Relaxed structures: Fm-3m NaCl(100) on Cmce Bi2TeO6(010)

2 cells of NaCl(100) on 1 of Bi2TeO6(010), with [010] along [100]; the film is strained by −3.2% and −3.4% in the plane and +1.5% along its normal. The learned potential PET-MAD placed the film on the substrate, for up to three pairs of terminations. DFT then relaxed up to 6 Å on each side of the interface, with the rest of the substrate held and the rest of the film rigid, and the same atoms of each slab alone.

The interface (12 Bi, 14 Cl, 14 Na, 36 O and 6 Te atoms), relaxed in r2SCAN+rVV10:
82
Lattice="5.362 0 0 0 5.3732 0 0 0 57.6" pbc="T T F"
O 1.271 0.973 6.904
O 3.954 1.718 6.902
Bi 2.907 0.309 7.952
Bi 0.225 2.377 7.961
O 5.21 0.562 9.226
O 2.529 2.119 9.229
O 4.227 3.772 10.545
O 1.545 4.286 10.544
Te 5.325 0.004 11.035
Te 2.643 2.679 11.036
O 3.744 1.099 11.502
O 1.063 1.587 11.499
O 2.681 3.08 12.872
O 0 4.98 12.872
Bi 0 2.739 13.886
Bi 2.681 5.321 13.886
O 1.341 1.343 15.193
O 4.021 1.343 15.193
O 1.341 4.03 15.154
O 4.021 4.03 15.154
Bi 0 0.052 16.46
Bi 2.681 2.635 16.46
O 2.681 0.393 17.474
O 0 2.293 17.474
O 1.341 4.03 18.855
O 4.021 4.03 18.855
Te 2.681 0 19.296
Te 0 2.687 19.296
O 1.341 1.343 19.738
O 4.021 1.343 19.738
O 0 3.08 21.118
O 2.681 4.98 21.118
Bi 2.681 2.739 22.132
Bi 0 5.321 22.132
O 1.341 1.343 23.438
O 4.021 1.343 23.438
O 1.341 4.03 23.4
O 4.021 4.03 23.4
Bi 2.681 0.052 24.706
Bi 0 2.635 24.706
O 0 0.393 25.72
O 2.681 2.293 25.72
O 4.265 3.819 27.047
O 1.585 4.243 27.046
Te 2.713 2.706 27.545
Te 0.033 5.355 27.545
O 3.852 1.12 28.067
O 1.172 1.567 28.067
O 2.863 3.346 29.308
O 0.181 4.717 29.309
Bi 4.921 2.95 30.666
Bi 2.24 5.115 30.663
O 1.387 3.459 31.541
O 4.068 4.608 31.54
Cl 1.843 0.203 33.734
Cl 4.524 2.494 33.736
Na 1.852 2.87 33.712
Na 4.533 5.199 33.711
Cl 1.861 2.737 36.548
Cl 4.542 5.336 36.547
Na 1.861 0.053 36.56
Na 4.543 2.647 36.562
Cl 1.862 0.007 39.373
Na 4.543 0.007 39.373
Na 1.862 2.693 39.373
Cl 4.543 2.693 39.373
Na 1.862 0.007 42.19
Cl 4.543 0.007 42.19
Cl 1.862 2.693 42.19
Na 4.543 2.693 42.19
Cl 1.862 0.007 45.007
Na 4.543 0.007 45.007
Na 1.862 2.693 45.007
Cl 4.543 2.693 45.007
Na 1.872 0.013 47.841
Cl 4.55 0.009 47.809
Cl 1.869 2.696 47.809
Na 4.553 2.7 47.841
Na 4.548 0.01 50.579
Na 1.867 2.696 50.579
Cl 1.867 0.009 50.697
Cl 4.548 2.695 50.697

The strained slab of Fm-3m NaCl(100) alone (14 Cl and 14 Na atoms), relaxed in r2SCAN+rVV10:
28
Lattice="5.362 0 0 0 5.3732 0 0 0 30.24" pbc="T T F"
Cl 1.872 0.008 6.618
Cl 4.553 2.698 6.618
Na 4.551 0.011 6.742
Na 1.871 2.7 6.745
Na 1.868 0.013 9.458
Cl 4.549 0.008 9.498
Cl 1.868 2.694 9.5
Na 4.55 2.694 9.457
Cl 1.866 0.009 12.299
Na 4.547 0.009 12.299
Na 1.866 2.696 12.299
Cl 4.547 2.696 12.299
Na 1.866 0.009 15.116
Cl 4.547 0.009 15.116
Cl 1.866 2.696 15.116
Na 4.547 2.696 15.116
Cl 1.866 0.009 17.932
Na 4.547 0.009 17.932
Na 1.866 2.696 17.932
Cl 4.547 2.696 17.932
Cl 4.554 0.012 20.734
Cl 1.873 2.698 20.734
Na 1.877 0.015 20.766
Na 4.558 2.702 20.766
Na 4.552 0.012 23.505
Na 1.871 2.699 23.505
Cl 1.871 0.011 23.623
Cl 4.552 2.697 23.623
